Relaxed structures: P4/mbm Mo3B2(201) on P-6m2 WC(10-10)

1 cell of Mo3B2(201) on 6 of WC(10-10), with [010] along [1-210]; the film is strained by −2.3% and −3.3% in the plane and +1.8% along its normal. The learned potential PET-MAD placed the film on the substrate, for up to three pairs of terminations. DFT then relaxed up to 6 Å on each side of the interface, with the rest of the substrate held and the rest of the film rigid, and the same atoms of each slab alone.

The interface (24 B, 30 C, 36 Mo and 30 W atoms), relaxed in r2SCAN+rVV10:
120
Lattice="0 5.8098 0 -8.4986 0 0 0 0 38.4" pbc="T T F"
W -5.668 0 7.123
W -2.835 0 7.123
W -0.002 0 7.123
W -5.668 2.905 7.123
W -2.835 2.905 7.123
W -0.002 2.905 7.123
C -7.086 1.452 7.849
C -4.253 1.452 7.849
C -1.42 1.452 7.849
C -7.086 4.357 7.849
C -4.253 4.357 7.849
C -1.42 4.357 7.849
W -5.667 1.453 9.554
W -2.834 1.453 9.554
W -0.002 1.453 9.554
W -5.667 4.357 9.554
W -2.834 4.357 9.554
W -0.002 4.357 9.554
C -7.087 0 10.41
C -4.254 0 10.41
C -1.421 0 10.41
C -7.087 2.905 10.41
C -4.254 2.905 10.41
C -1.421 2.905 10.41
W -5.666 0 12.084
W -2.833 0 12.084
W 0 0 12.084
W -5.666 2.905 12.084
W -2.833 2.905 12.084
W 0 2.905 12.084
C -7.082 1.453 12.923
C -4.249 1.453 12.923
C -1.416 1.453 12.923
C -7.082 4.357 12.923
C -4.249 4.357 12.923
C -1.416 4.357 12.923
W -2.834 1.446 14.588
W -8.496 1.451 14.597
W -5.664 1.458 14.597
W -8.498 4.367 14.598
W -5.665 4.366 14.604
W -2.834 4.361 14.596
C -7.077 2.913 15.424
C -4.249 2.905 15.421
C -1.417 2.908 15.394
C -1.42 5.806 15.443
C -7.086 0.007 15.456
C -4.248 0.002 15.46
W -8.491 0.006 17.146
W -5.661 0.002 17.12
W -2.839 0.015 17.138
W -8.489 2.904 17.066
W -5.66 2.896 17.107
W -2.823 2.876 17.055
C -1.399 1.451 17.718
C -7.112 1.5 17.854
C -1.456 4.32 17.908
C -4.226 4.354 17.89
C -4.251 1.473 18.02
C -7.024 4.389 17.99
B -4.922 2.251 19.327
B -0.684 4.182 19.296
Mo -7.152 2.784 19.61
Mo -2.879 3.845 19.6
Mo -1.109 1.759 19.657
Mo -5.359 4.636 19.677
Mo -3.476 0.875 20.22
Mo -7.727 5.656 20.191
B -5.782 1.103 20.401
B -1.527 5.411 20.425
B -2.597 2.477 21.53
B -6.867 4.067 21.585
Mo -0.652 3.68 21.716
Mo -4.91 2.849 21.756
Mo -7.319 1.798 22.059
Mo -3.088 4.733 22.066
Mo -1.255 0.799 22.377
Mo -5.504 5.717 22.377
B -3.532 1.184 22.535
B -7.791 5.36 22.531
B -0.393 2.47 23.77
B -4.645 4.062 23.779
Mo -2.667 2.826 23.915
Mo -6.924 3.719 23.926
Mo -5.103 1.817 24.258
Mo -0.854 4.718 24.265
Mo -7.532 0.815 24.603
Mo -3.281 5.725 24.603
B -1.305 1.161 24.755
B -5.555 5.376 24.754
B -6.674 2.472 25.976
B -2.427 4.066 25.978
Mo -0.447 2.818 26.128
Mo -4.702 3.717 26.128
Mo -2.87 1.815 26.456
Mo -7.122 4.72 26.457
Mo -5.295 0.819 26.802
Mo -1.046 5.72 26.8
B -7.575 1.171 26.961
B -3.328 5.364 26.96
B -4.433 2.474 28.187
B -0.186 4.063 28.187
Mo -6.71 2.829 28.343
Mo -2.46 3.709 28.339
Mo -0.641 1.81 28.703
Mo -4.892 4.726 28.704
Mo -3.041 0.792 28.964
Mo -7.291 5.744 28.965
B -5.344 1.184 29.132
B -1.095 5.351 29.13
Mo -4.459 2.765 30.465
Mo -0.212 3.772 30.465
B -2.18 2.479 30.619
B -6.429 4.06 30.615
Mo -6.933 1.797 30.859
Mo -2.684 4.74 30.859
Mo -5.048 0.022 31.036
Mo -0.799 0.706 31.036
B -3.062 1.133 31.295
B -7.312 5.402 31.294

The strained slab of P4/mbm Mo3B2(201) alone (24 B and 36 Mo atoms), relaxed in r2SCAN+rVV10:
60
Lattice="0 5.8098 0 -8.4986 0 0 0 0 25.6" pbc="T T F"
B -4.911 2.5 6.864
B -0.662 4.067 6.864
Mo -7.168 2.96 7.133
Mo -2.919 3.608 7.132
Mo -1.02 1.831 7.255
Mo -5.269 4.736 7.255
B -5.803 1.173 7.491
B -1.554 5.395 7.49
Mo -3.502 0.865 7.678
Mo -7.752 5.702 7.678
B -2.626 2.461 9.036
B -6.876 4.107 9.036
Mo -4.927 2.877 9.213
Mo -0.678 3.69 9.213
Mo -7.311 1.833 9.464
Mo -3.062 4.735 9.464
Mo -1.267 0.828 9.811
Mo -5.516 5.739 9.811
B -3.548 1.183 9.974
B -7.798 5.385 9.974
B -0.391 2.474 11.199
B -4.64 4.094 11.2
Mo -2.682 2.841 11.376
Mo -6.931 3.727 11.374
Mo -5.098 1.83 11.703
Mo -0.848 4.737 11.704
Mo -7.518 0.83 12.04
Mo -3.267 5.74 12.04
B -1.292 1.176 12.191
B -5.541 5.391 12.191
B -6.66 2.487 13.413
B -2.413 4.081 13.414
Mo -0.433 2.833 13.564
Mo -4.688 3.732 13.565
Mo -2.857 1.83 13.893
Mo -7.108 4.735 13.894
Mo -5.282 0.833 14.239
Mo -1.032 5.735 14.236
B -7.562 1.186 14.397
B -3.315 5.379 14.397
B -4.42 2.488 15.624
B -0.173 4.077 15.623
Mo -6.696 2.844 15.779
Mo -2.447 3.723 15.775
Mo -0.628 1.824 16.139
Mo -4.878 4.74 16.14
Mo -3.028 0.807 16.4
Mo -7.277 5.758 16.401
B -5.33 1.199 16.568
B -1.082 5.366 16.567
Mo -4.445 2.78 17.902
Mo -0.198 3.787 17.901
B -2.167 2.494 18.056
B -6.416 4.075 18.052
Mo -6.919 1.812 18.295
Mo -2.671 4.755 18.295
Mo -5.034 0.036 18.473
Mo -0.785 0.72 18.473
B -3.048 1.148 18.731
B -7.299 5.416 18.731
